Relaxed structures from a DFT study of Ti in place of Zr at the 180° domain wall on (010) in polar orthorhombic (Pca21) ZrO2

They can include metastable forms and reference structures, such as a clean host or a free molecule. Learned potentials proposed many of the starting structures, and made any amorphous part.

The defect with the wall at one place (O112TiZr55), relaxed in r2SCAN+rVV10:
168
Lattice="5.0826 5.2714 0 -5.0826 5.2714 0 0.0007 0.0002 35.3542" pbc="T T T"
O -1.275 1.378 0.212
O -3.816 6.532 0.212
O 1.266 6.532 0.212
O -1.275 6.649 0.212
Zr 0.024 2.812 1.157
Zr -2.518 5.098 1.157
Zr 2.565 5.098 1.157
Zr 0.024 8.084 1.157
O -3.168 3.311 2.13
O 1.915 3.311 2.13
O -0.627 4.599 2.13
O -0.627 9.871 2.13
O -0.617 1.963 2.9
O -3.158 5.948 2.9
O 1.924 5.948 2.9
O -0.617 7.235 2.9
Zr 0.043 0.172 3.867
Zr 0.043 5.443 3.867
Zr -2.499 7.739 3.867
Zr 2.584 7.739 3.867
O -1.227 3.875 4.84
O -3.768 4.036 4.84
O 1.314 4.036 4.84
O -1.227 9.146 4.84
O 1.316 1.401 5.25
O -1.226 6.51 5.25
O 3.857 6.51 5.25
O 1.316 6.673 5.25
Zr 0.04 2.807 6.218
Zr -2.501 5.105 6.218
Zr 2.581 5.105 6.218
Zr 0.04 8.078 6.218
O -3.164 3.314 7.19
O 1.919 3.314 7.19
O -0.623 4.598 7.19
O -0.623 9.869 7.19
O -0.633 1.966 7.959
O -3.175 5.946 7.959
O 1.908 5.946 7.959
O -0.633 7.237 7.959
Zr 0.014 0.179 8.928
Zr 0.014 5.45 8.928
Zr -2.527 7.734 8.928
Zr 2.556 7.734 8.928
O 1.256 3.899 9.877
O -1.286 4.014 9.877
O 3.797 4.014 9.878
O 1.256 9.17 9.877
O 1.283 1.379 10.316
O -1.258 6.534 10.316
O 3.825 6.534 10.316
O 1.283 6.65 10.316
Zr -0.017 2.814 11.26
Zr -2.559 5.1 11.26
Zr 2.524 5.1 11.26
Zr -0.018 8.085 11.26
O -1.907 3.315 12.237
O 3.176 3.315 12.238
O 0.633 4.6 12.236
O 0.635 9.87 12.238
O 0.619 1.962 13.001
O -1.923 5.952 13.001
O 3.159 5.952 13.001
O 0.618 7.234 13.001
Zr -0.05 0.172 13.969
Zr -0.05 5.442 13.969
Zr -2.591 7.744 13.97
Zr 2.491 7.745 13.97
O 1.217 3.869 14.951
O -1.324 4.046 14.954
O 3.759 4.047 14.955
O 1.216 9.141 14.957
O -1.325 1.414 15.347
O 1.215 6.504 15.349
O -1.325 6.685 15.348
O -3.867 6.501 15.351
Zr -0.048 2.804 16.328
Zr -2.587 5.112 16.329
Zr 2.493 5.114 16.326
Zr -0.048 8.074 16.327
O -1.889 3.339 17.331
O 3.194 3.343 17.329
O 0.65 4.58 17.321
O 0.661 9.842 17.343
O 0.648 1.943 18.039
O -1.897 5.977 18.037
O 3.186 5.982 18.035
O 0.641 7.22 18.044
Zr -0.064 0.17 19.032
Zr -0.055 5.432 19.032
Zr -2.598 7.753 19.031
Zr 2.472 7.756 19.038
O 1.2 3.852 20.017
O -1.346 4.066 20.022
O 3.744 4.067 20.022
O 1.19 9.127 20.088
O -1.339 1.43 20.395
O -3.881 6.484 20.415
O 1.206 6.481 20.4
O -1.331 6.692 20.401
Zr -0.058 2.793 21.395
Zr -2.597 5.12 21.401
Zr 2.494 5.117 21.4
Zr -0.075 8.058 21.418
O 3.154 3.304 22.349
O -1.9 3.339 22.375
O 0.673 4.552 22.396
O 0.601 9.876 22.526
O 0.619 1.9 23.1
O 3.297 5.944 23.092
O -1.836 5.978 23.061
O 0.713 7.186 23.061
Ti -0.07 0.202 24.032
Zr -0.024 5.435 24.087
Zr -2.598 7.724 24.065
Zr 2.529 7.745 24.096
O 3.851 4.111 24.989
O 1.266 3.837 25.064
O -1.284 4.055 25.051
O 1.27 9.096 25.076
O -1.295 1.413 25.43
O -3.896 6.414 25.356
O 1.24 6.476 25.436
O -1.325 6.704 25.433
Zr -0.022 2.788 26.418
Zr -2.59 5.104 26.403
Zr 2.558 5.11 26.399
Zr -0.012 8.086 26.4
O -1.852 3.333 27.409
O -4.399 4.567 27.427
O 0.694 4.569 27.409
O -1.856 8.611 27.383
O 0.706 1.924 28.101
O -1.863 5.968 28.116
O 3.234 5.974 28.119
O 0.682 7.213 28.117
Zr -0.015 0.164 29.125
Zr -0.016 5.433 29.099
Zr -2.55 7.742 29.106
Zr 2.52 7.744 29.113
O 1.248 3.858 30.093
O -1.294 4.044 30.095
O 3.788 4.042 30.091
O 1.247 9.135 30.103
O -1.296 1.407 30.493
O -3.835 6.507 30.489
O 1.244 6.499 30.489
O -1.298 6.679 30.491
Zr -0.022 2.807 31.468
Zr -2.562 5.105 31.468
Zr 2.516 5.103 31.467
Zr -0.024 8.072 31.47
O -1.899 3.316 32.444
O 3.183 3.314 32.442
O 0.642 4.597 32.443
O 0.64 9.869 32.442
O 0.651 1.963 33.207
O -1.889 5.949 33.207
O 3.191 5.948 33.206
O 0.652 7.233 33.208
Zr -0.003 0.176 34.176
Zr -0.003 5.447 34.179
Zr -2.544 7.734 34.178
Zr 2.539 7.734 34.178
O -1.246 3.899 35.128
O -3.788 4.012 35.128
O 1.295 4.012 35.128
O -1.247 9.17 35.128

The defect with the wall at one place (O112TiZr55), relaxed in r2SCAN+rVV10:
168
Lattice="5.0826 5.2714 0 -5.0826 5.2714 0 0.0007 0.0002 35.3542" pbc="T T T"
O -1.221 1.378 0.226
O -3.763 6.534 0.226
O 1.32 6.534 0.226
O -1.221 6.65 0.226
Zr 0.08 2.814 1.169
Zr -2.462 5.099 1.17
Zr 2.621 5.099 1.169
Zr 0.08 8.085 1.169
O -3.113 3.315 2.147
O 1.969 3.314 2.146
O -0.571 4.599 2.146
O -0.572 9.87 2.147
O -0.557 1.962 2.91
O -3.097 5.952 2.91
O 1.985 5.951 2.91
O -0.556 7.234 2.91
Zr 0.112 0.171 3.878
Zr 0.112 5.442 3.878
Zr -2.429 7.745 3.878
Zr 2.654 7.743 3.879
O -1.155 3.869 4.86
O -3.697 4.046 4.864
O 1.387 4.045 4.862
O -1.154 9.141 4.865
O -1.153 1.229 5.259
O -1.153 6.504 5.258
O -3.695 6.685 5.255
O 1.387 6.685 5.257
Zr 0.11 2.803 6.237
Zr -2.431 5.114 6.234
Zr 2.649 5.111 6.238
Zr 0.11 8.074 6.235
O -3.132 3.343 7.237
O 1.951 3.338 7.239
O -0.588 4.58 7.229
O -0.599 9.841 7.251
O -0.586 1.942 7.947
O -3.124 5.982 7.943
O 1.959 5.976 7.945
O -0.579 7.219 7.952
Zr 0.127 0.169 8.939
Zr 0.117 5.432 8.94
Zr -2.41 7.755 8.946
Zr 2.659 7.752 8.939
O -1.138 3.852 9.924
O -3.682 4.066 9.93
O 1.408 4.065 9.93
O -1.128 9.126 9.995
O -1.139 1.212 10.322
O -1.144 6.481 10.307
O -3.682 6.7 10.302
O 1.393 6.691 10.309
Zr 0.12 2.792 11.302
Zr -2.432 5.117 11.308
Zr 2.66 5.118 11.309
Zr 0.136 8.058 11.325
O -3.092 3.303 12.256
O 1.962 3.337 12.282
O -0.611 4.55 12.304
O -0.541 9.873 12.433
O -0.558 1.898 13.006
O -3.234 5.943 12.998
O 1.897 5.976 12.968
O -0.652 7.183 12.968
Ti 0.132 0.198 13.94
Zr 0.087 5.432 13.995
Zr -2.466 7.742 14.001
Zr 2.661 7.722 13.971
O -3.789 4.11 14.895
O -1.203 3.834 14.972
O 1.347 4.054 14.959
O -1.207 9.092 14.983
O 1.358 1.411 15.337
O 3.96 6.411 15.261
O -1.177 6.474 15.343
O 1.389 6.702 15.34
Zr 0.085 2.785 16.326
Zr -2.495 5.108 16.307
Zr 2.653 5.102 16.31
Zr 0.075 8.084 16.308
O -3.164 3.338 17.29
O 1.914 3.331 17.317
O -0.631 4.567 17.317
O -0.621 9.837 17.335
O -0.644 1.922 18.008
O -3.172 5.972 18.026
O 1.925 5.966 18.024
O -0.62 7.211 18.024
Zr 0.078 0.162 19.033
Zr 0.079 5.431 19.006
Zr -2.457 7.742 19.021
Zr 2.612 7.74 19.014
O -1.186 3.856 20.002
O -3.725 4.041 19.999
O 1.357 4.043 20.004
O -1.184 9.133 20.011
O -1.185 1.233 20.397
O -1.181 6.497 20.397
O -3.724 6.676 20.401
O 1.36 6.678 20.399
Zr 0.085 2.805 21.377
Zr -2.453 5.102 21.376
Zr 2.625 5.103 21.377
Zr 0.087 8.071 21.379
O -3.121 3.312 22.351
O 1.961 3.314 22.353
O -0.579 4.595 22.351
O -0.578 9.867 22.351
O -0.589 1.961 23.116
O -3.128 5.946 23.115
O 1.952 5.947 23.116
O -0.589 7.232 23.117
Zr 0.066 0.175 24.085
Zr 0.065 5.446 24.088
Zr -2.477 7.732 24.087
Zr 2.607 7.732 24.087
O 1.309 3.897 25.038
O -1.232 4.011 25.038
O 3.85 4.011 25.037
O 1.309 9.168 25.038
O -1.204 1.26 25.475
O -1.204 6.532 25.476
O -3.746 6.648 25.475
O 1.337 6.648 25.476
Zr 0.038 2.811 26.421
Zr -2.503 5.097 26.421
Zr 2.58 5.097 26.421
Zr 0.038 8.083 26.421
O -1.852 3.31 27.394
O -4.394 4.599 27.394
O 0.689 4.598 27.395
O -1.852 8.582 27.394
O 0.68 1.962 28.164
O -1.862 5.947 28.164
O 3.221 5.947 28.164
O 0.679 7.234 28.164
Zr 0.02 0.171 29.131
Zr 0.02 5.442 29.131
Zr -2.522 7.739 29.131
Zr 2.561 7.739 29.131
O 1.29 3.874 30.104
O -1.252 4.036 30.104
O 3.831 4.036 30.104
O 1.289 9.146 30.104
O -1.253 1.401 30.514
O -3.795 6.509 30.514
O 1.288 6.509 30.514
O -1.253 6.672 30.514
Zr 0.022 2.807 31.482
Zr -2.519 5.104 31.482
Zr 2.564 5.104 31.482
Zr 0.022 8.078 31.482
O -1.856 3.314 32.454
O -4.397 4.597 32.454
O 0.685 4.597 32.454
O -1.856 8.585 32.454
O 0.696 1.966 33.224
O -1.846 5.946 33.224
O 3.237 5.946 33.224
O 0.696 7.237 33.224
Zr 0.048 0.178 34.192
Zr 0.048 5.45 34.192
Zr -2.493 7.734 34.192
Zr 2.59 7.734 34.192
O -1.193 3.898 35.141
O -3.734 4.014 35.142
O 1.349 4.014 35.141
O -1.193 9.17 35.142

The defect with the wall at one place (O112TiZr55), relaxed in r2SCAN+rVV10:
168
Lattice="5.0826 5.2714 0 -5.0826 5.2714 0 0.0007 0.0002 35.3542" pbc="T T T"
O -1.283 1.377 0.22
O -3.825 6.532 0.221
O 1.258 6.532 0.22
O -1.283 6.649 0.22
Zr 0.015 2.812 1.165
Zr -2.526 5.098 1.165
Zr 2.557 5.098 1.165
Zr 0.015 8.084 1.165
O -3.176 3.311 2.139
O 1.906 3.311 2.139
O -0.635 4.599 2.139
O -0.635 9.871 2.139
O -0.625 1.963 2.909
O -3.166 5.948 2.909
O 1.916 5.948 2.909
O -0.625 7.234 2.909
Zr 0.035 0.171 3.875
Zr 0.035 5.443 3.875
Zr -2.507 7.739 3.875
Zr 2.576 7.739 3.876
O -1.235 3.875 4.849
O -3.776 4.036 4.849
O 1.306 4.036 4.849
O -1.235 9.146 4.849
O 1.308 1.401 5.259
O -1.233 6.51 5.259
O 3.849 6.51 5.258
O 1.308 6.673 5.259
Zr 0.033 2.807 6.226
Zr -2.509 5.105 6.226
Zr 2.574 5.105 6.227
Zr 0.032 8.078 6.226
O -3.173 3.315 7.2
O 1.911 3.314 7.199
O -0.631 4.598 7.199
O -0.631 9.869 7.199
O -0.641 1.966 7.968
O -3.182 5.947 7.968
O 1.9 5.947 7.969
O -0.641 7.237 7.968
Zr 0.007 0.179 8.936
Zr 0.007 5.449 8.936
Zr -2.535 7.734 8.937
Zr 2.548 7.735 8.937
O 1.248 3.897 9.885
O -1.293 4.014 9.887
O 3.79 4.015 9.888
O 1.247 9.171 9.89
O 1.275 1.377 10.326
O -1.265 6.535 10.325
O 3.817 6.535 10.323
O 1.276 6.651 10.325
Zr -0.026 2.813 11.27
Zr -2.564 5.099 11.271
Zr 2.516 5.101 11.268
Zr -0.025 8.084 11.269
O 3.171 3.319 12.248
O 0.627 4.601 12.24
O -1.913 3.315 12.25
O 0.637 9.862 12.261
O 0.615 1.961 13.008
O -1.93 5.955 13.006
O 3.153 5.96 13.004
O 0.609 7.238 13.013
Zr -0.065 0.173 13.977
Zr -0.055 5.436 13.977
Zr -2.598 7.746 13.976
Zr 2.472 7.748 13.983
O 1.204 3.859 14.952
O -1.342 4.055 14.958
O 3.747 4.056 14.957
O 1.194 9.134 15.023
O -1.335 1.421 15.343
O 1.21 6.486 15.348
O -1.327 6.684 15.349
O -3.877 6.489 15.362
Zr -0.054 2.793 16.333
Zr -2.593 5.116 16.34
Zr 2.497 5.113 16.339
Zr -0.07 8.059 16.357
O -1.902 3.334 17.311
O 3.153 3.3 17.287
O 0.671 4.551 17.334
O 0.599 9.875 17.463
O 0.614 1.899 18.042
O 3.292 5.94 18.034
O -1.84 5.972 18.004
O 0.708 7.185 18.004
Ti -0.071 0.2 18.972
Zr -0.025 5.432 19.027
Zr -2.599 7.721 19.004
Zr 2.528 7.742 19.034
O 3.851 4.109 19.928
O 1.266 3.835 20.003
O -1.285 4.053 19.99
O 1.27 9.093 20.015
O -3.897 6.411 20.295
O -1.295 1.411 20.369
O 1.239 6.473 20.375
O -1.326 6.702 20.372
Zr -2.59 5.103 21.342
Zr 2.558 5.108 21.339
Zr -0.012 8.083 21.34
Zr -0.023 2.785 21.358
O -1.852 8.611 22.325
O -1.848 3.333 22.351
O -4.394 4.562 22.369
O 0.698 4.564 22.351
O 0.708 1.92 23.037
O -1.86 5.968 23.053
O 3.237 5.973 23.055
O 0.684 7.209 23.054
Zr -0.02 5.429 24.037
Zr -2.553 7.742 24.044
Zr -0.018 0.16 24.064
Zr 2.517 7.743 24.052
O 1.245 3.85 25.04
O -1.297 4.049 25.043
O 3.785 4.047 25.038
O 1.244 9.127 25.05
O -1.299 1.413 25.428
O -3.838 6.496 25.424
O 1.241 6.489 25.424
O -1.3 6.686 25.426
Zr -0.021 2.8 26.412
Zr -2.561 5.108 26.413
Zr 2.517 5.107 26.412
Zr -0.023 8.066 26.414
O -1.865 3.333 27.412
O -4.409 4.576 27.41
O 0.675 4.576 27.41
O -1.867 8.603 27.41
O 0.674 1.939 28.126
O -1.866 5.969 28.126
O 3.213 5.968 28.125
O 0.674 7.21 28.127
Zr -0.025 0.164 29.118
Zr -0.024 5.435 29.12
Zr -2.566 7.744 29.119
Zr 2.518 7.744 29.119
O 1.239 3.864 30.103
O -1.302 4.044 30.103
O 3.78 4.044 30.102
O 1.239 9.135 30.102
O -1.305 1.406 30.499
O -3.846 6.502 30.499
O 1.236 6.502 30.5
O -1.305 6.677 30.499
Zr -0.032 2.804 31.476
Zr -2.573 5.104 31.476
Zr 2.51 5.104 31.476
Zr -0.032 8.076 31.476
O -1.908 3.313 32.45
O 3.175 3.313 32.45
O 0.633 4.595 32.45
O 0.633 9.867 32.45
O 0.642 1.962 33.215
O -1.899 5.947 33.215
O 3.184 5.947 33.215
O 0.642 7.233 33.215
Zr -0.011 0.176 34.186
Zr -0.011 5.447 34.186
Zr -2.552 7.733 34.186
Zr 2.53 7.733 34.186
O -1.255 3.898 35.136
O -3.796 4.012 35.136
O 1.287 4.012 35.136
O -1.255 9.169 35.136

The defect with the wall at one place (O112TiZr55), relaxed in r2SCAN+rVV10:
168
Lattice="5.0826 5.2714 0 -5.0826 5.2714 0 0.0007 0.0002 35.3542" pbc="T T T"
O -1.284 1.377 0.22
O -3.825 6.532 0.22
O 1.258 6.532 0.22
O -1.284 6.648 0.22
Zr 0.015 2.811 1.165
Zr -2.526 5.098 1.166
Zr 2.556 5.098 1.166
Zr 0.015 8.083 1.165
O -3.18 3.313 2.142
O 1.903 3.313 2.142
O -0.638 4.597 2.142
O -0.638 9.869 2.142
O -0.626 1.962 2.907
O -3.168 5.949 2.907
O 1.915 5.949 2.907
O -0.627 7.233 2.907
Zr 0.038 0.17 3.875
Zr 0.038 5.441 3.875
Zr -2.503 7.741 3.876
Zr 2.579 7.741 3.876
O -1.232 3.869 4.857
O -3.773 4.042 4.857
O 1.31 4.042 4.857
O -1.232 9.141 4.857
O 1.311 1.409 5.255
O -1.231 6.502 5.255
O 3.852 6.502 5.255
O 1.311 6.681 5.255
Zr 0.032 2.802 6.232
Zr -2.51 5.11 6.232
Zr 2.573 5.11 6.232
Zr 0.031 8.074 6.232
O -3.204 3.334 7.228
O 1.88 3.333 7.227
O -0.662 4.579 7.228
O -0.662 9.851 7.227
O -0.661 1.945 7.949
O -3.203 5.967 7.95
O 1.879 5.968 7.949
O -0.662 7.217 7.949
Zr 0.03 0.168 8.94
Zr 0.028 5.44 8.939
Zr -2.513 7.746 8.94
Zr 2.571 7.746 8.939
O -1.239 3.868 9.923
O -3.777 4.046 9.926
O 1.303 4.046 9.92
O -1.237 9.14 9.919
O 1.307 1.408 10.32
O -1.236 6.506 10.319
O 3.848 6.506 10.318
O 1.306 6.683 10.32
Zr 0.031 2.807 11.296
Zr -2.51 5.109 11.298
Zr 2.571 5.109 11.295
Zr 0.029 8.079 11.296
O -3.191 3.328 12.289
O 1.907 3.315 12.268
O -0.635 4.599 12.265
O -0.639 9.872 12.266
O -0.655 1.968 13.033
O -3.192 5.95 13.039
O 1.894 5.955 13.03
O -0.65 7.238 13.033
Zr -0.001 0.182 14
Zr 0.008 5.449 14.002
Zr -2.538 7.739 14.007
Zr 2.537 7.74 14.017
O 1.241 3.894 14.945
O -1.303 4.022 14.948
O 3.785 4.024 14.949
O 1.229 9.178 15.015
O 1.272 1.37 15.4
O -1.263 6.535 15.389
O 3.814 6.538 15.381
O 1.271 6.646 15.386
Zr -0.029 2.807 16.335
Zr -2.566 5.111 16.339
Zr 2.527 5.1 16.34
Zr -0.037 8.076 16.36
O -1.924 3.311 17.287
O 3.137 3.275 17.266
O 0.653 4.572 17.314
O 0.578 9.891 17.445
O -1.876 5.948 18.04
O 0.669 7.205 18.039
O 0.576 1.913 18.071
O 3.255 5.92 18.064
Ti -0.075 0.206 18.979
Zr -0.026 5.436 19.034
Zr -2.597 7.716 19.009
Zr 2.527 7.739 19.037
O 3.85 4.098 19.926
O 1.266 3.842 19.997
O -1.284 4.043 19.986
O 1.268 9.104 20.006
O -3.894 6.419 20.305
O -1.292 1.403 20.375
O 1.243 6.48 20.385
O -1.322 6.696 20.382
Zr -2.588 5.1 21.342
Zr 2.559 5.105 21.339
Zr -0.009 8.086 21.338
Zr -0.02 2.785 21.356
O -1.852 3.328 22.347
O 0.693 4.565 22.348
O -1.855 8.608 22.323
O -4.397 4.564 22.367
O 0.703 1.922 23.041
O -1.866 5.963 23.057
O 3.231 5.969 23.059
O 0.679 7.21 23.057
Zr -0.02 5.429 24.038
Zr -2.553 7.74 24.045
Zr -0.018 0.16 24.064
Zr 2.516 7.742 24.052
O 1.245 3.851 25.039
O -1.297 4.046 25.041
O 3.785 4.045 25.038
O 1.244 9.127 25.049
O -1.299 1.412 25.429
O -3.838 6.496 25.425
O 1.241 6.489 25.425
O -1.3 6.684 25.427
Zr -0.021 2.8 26.411
Zr -2.561 5.107 26.412
Zr 2.516 5.106 26.412
Zr -0.023 8.065 26.414
O -1.866 3.332 27.411
O -4.41 4.576 27.409
O 0.674 4.575 27.41
O -1.867 8.602 27.41
O 0.673 1.939 28.126
O -1.867 5.968 28.126
O 3.213 5.967 28.125
O 0.674 7.21 28.127
Zr -0.025 0.163 29.117
Zr -0.024 5.434 29.12
Zr -2.566 7.743 29.119
Zr 2.517 7.743 29.119
O 1.238 3.863 30.102
O -1.303 4.044 30.103
O 3.78 4.043 30.102
O 1.239 9.135 30.102
O -1.305 1.405 30.499
O -3.846 6.502 30.499
O 1.236 6.502 30.499
O -1.305 6.676 30.499
Zr -0.032 2.803 31.476
Zr -2.573 5.104 31.476
Zr 2.51 5.104 31.476
Zr -0.032 8.075 31.476
O -1.908 3.313 32.45
O 3.175 3.313 32.45
O 0.633 4.595 32.45
O 0.633 9.866 32.45
O 0.643 1.961 33.215
O -1.899 5.947 33.215
O 3.184 5.947 33.215
O 0.643 7.233 33.215
Zr -0.011 0.175 34.186
Zr -0.011 5.447 34.186
Zr -2.552 7.733 34.186
Zr 2.53 7.733 34.186
O -1.255 3.898 35.137
O -3.796 4.011 35.137
O 1.287 4.011 35.137
O -1.255 9.169 35.137

The defect with the wall at one place (O112TiZr55), relaxed in r2SCAN+rVV10:
168
Lattice="5.0826 5.2714 0 -5.0826 5.2714 0 0.0007 0.0002 35.3542" pbc="T T T"
O -1.231 1.376 0.213
O -3.772 6.532 0.213
O 1.311 6.532 0.213
O -1.23 6.648 0.213
Zr 0.07 2.811 1.159
Zr -2.471 5.097 1.159
Zr 2.612 5.097 1.159
Zr 0.07 8.083 1.159
O -3.123 3.312 2.136
O 1.959 3.312 2.136
O -0.582 4.596 2.136
O -0.582 9.868 2.136
O -0.567 1.959 2.899
O -3.108 5.95 2.899
O 1.974 5.95 2.899
O -0.567 7.231 2.899
Zr 0.102 0.168 3.869
Zr 0.102 5.439 3.869
Zr -2.44 7.741 3.869
Zr 2.643 7.741 3.869
O -1.165 3.867 4.852
O -3.706 4.043 4.852
O 1.376 4.042 4.852
O -1.165 9.138 4.852
O -1.164 1.228 5.248
O -1.164 6.5 5.248
O -3.705 6.681 5.248
O 1.377 6.681 5.248
Zr 0.1 2.8 6.226
Zr -2.441 5.109 6.227
Zr 2.641 5.109 6.227
Zr 0.1 8.072 6.227
O -3.137 3.334 7.226
O 1.946 3.333 7.225
O -0.595 4.576 7.225
O -0.596 9.847 7.225
O -0.592 1.94 7.94
O -3.132 5.97 7.94
O 1.95 5.969 7.941
O -0.591 7.212 7.941
Zr 0.108 0.165 8.934
Zr 0.108 5.435 8.934
Zr -2.432 7.748 8.934
Zr 2.65 7.746 8.934
O -1.154 3.859 9.924
O -3.697 4.052 9.927
O 1.387 4.051 9.926
O -1.154 9.131 9.928
O -1.152 1.222 10.312
O -1.153 6.496 10.311
O -3.694 6.688 10.309
O 1.388 6.687 10.311
Zr 0.113 2.8 11.299
Zr -2.429 5.112 11.296
Zr 2.651 5.11 11.3
Zr 0.112 8.07 11.298
O -3.127 3.336 12.296
O 1.956 3.332 12.298
O -0.584 4.581 12.289
O -0.592 9.844 12.307
O -0.587 1.941 13.012
O -3.125 5.976 13.007
O 1.958 5.97 13.011
O -0.581 7.218 13.016
Zr 0.119 0.168 14.004
Zr 0.11 5.431 14.005
Zr 2.654 7.749 14.004
Zr -2.418 7.75 14.011
O -1.144 3.854 14.981
O -3.688 4.058 14.985
O 1.398 4.053 14.988
O -1.137 9.134 15.042
O -1.147 1.22 15.393
O -1.151 6.489 15.378
O -3.69 6.688 15.372
O 1.386 6.679 15.379
Zr 0.116 2.793 16.364
Zr -2.434 5.109 16.374
Zr 2.654 5.114 16.37
Zr 0.133 8.068 16.379
O -3.057 3.279 17.291
O 1.997 3.313 17.315
O -0.566 4.566 17.337
O -0.5 9.897 17.44
O -0.534 1.895 18.108
O -3.197 5.919 18.091
O 1.934 5.954 18.069
O -0.618 7.204 18.056
Ti 0.045 0.2 19.018
Zr 0.07 5.449 19.06
Zr -2.498 7.709 19.052
Zr 2.623 7.733 19.053
O 3.873 4.053 19.945
O 1.278 9.203 19.924
O 1.312 3.887 19.979
O -1.235 4.01 19.978
O -1.182 1.226 20.371
O 1.301 1.349 20.402
O -1.214 6.539 20.419
O 1.345 6.665 20.421
Zr -2.536 5.099 21.337
Zr 2.596 5.093 21.34
Zr 0.037 8.118 21.33
Zr 0.031 2.796 21.355
O -1.878 3.291 22.299
O -4.396 4.593 22.334
O 0.682 4.59 22.317
O -1.859 8.578 22.305
O 0.672 1.959 23.092
O -1.887 5.938 23.086
O 3.223 5.948 23.079
O 0.66 7.234 23.082
Zr 0.004 5.441 24.041
Zr 2.539 7.737 24.049
Zr 0.008 0.169 24.066
Zr -2.531 7.737 24.051
O 1.276 3.866 25.031
O -1.268 4.036 25.026
O 3.815 4.038 25.03
O 1.274 9.138 25.038
O -1.269 1.406 25.431
O -3.806 6.502 25.436
O 1.273 6.498 25.426
O -1.268 6.678 25.43
Zr 0.012 2.801 26.405
Zr -2.526 5.105 26.407
Zr 2.55 5.107 26.407
Zr 0.011 8.069 26.409
O -1.834 3.331 27.402
O -4.377 4.576 27.403
O 0.704 4.577 27.401
O -1.836 8.602 27.402
O 0.704 1.943 28.124
O -1.835 5.966 28.123
O 3.245 5.965 28.123
O 0.707 7.212 28.123
Zr 0.013 0.165 29.114
Zr 0.013 5.436 29.115
Zr -2.529 7.742 29.114
Zr 2.556 7.742 29.114
O 1.279 3.865 30.096
O -1.262 4.043 30.096
O 3.82 4.043 30.096
O 1.279 9.136 30.096
O -1.264 1.406 30.493
O -3.806 6.502 30.493
O 1.277 6.502 30.493
O -1.264 6.677 30.493
Zr 0.011 2.803 31.471
Zr -2.53 5.104 31.47
Zr 2.553 5.104 31.47
Zr 0.011 8.075 31.471
O -1.862 3.314 32.444
O -4.404 4.594 32.444
O 0.679 4.594 32.444
O -1.862 8.585 32.444
O 0.692 1.961 33.208
O -1.85 5.947 33.208
O 3.233 5.947 33.208
O 0.691 7.233 33.208
Zr 0.04 0.176 34.18
Zr 0.04 5.447 34.18
Zr -2.501 7.732 34.18
Zr 2.581 7.732 34.18
O -1.202 3.897 35.13
O -3.743 4.011 35.13
O 1.34 4.011 35.13
O -1.202 9.168 35.13
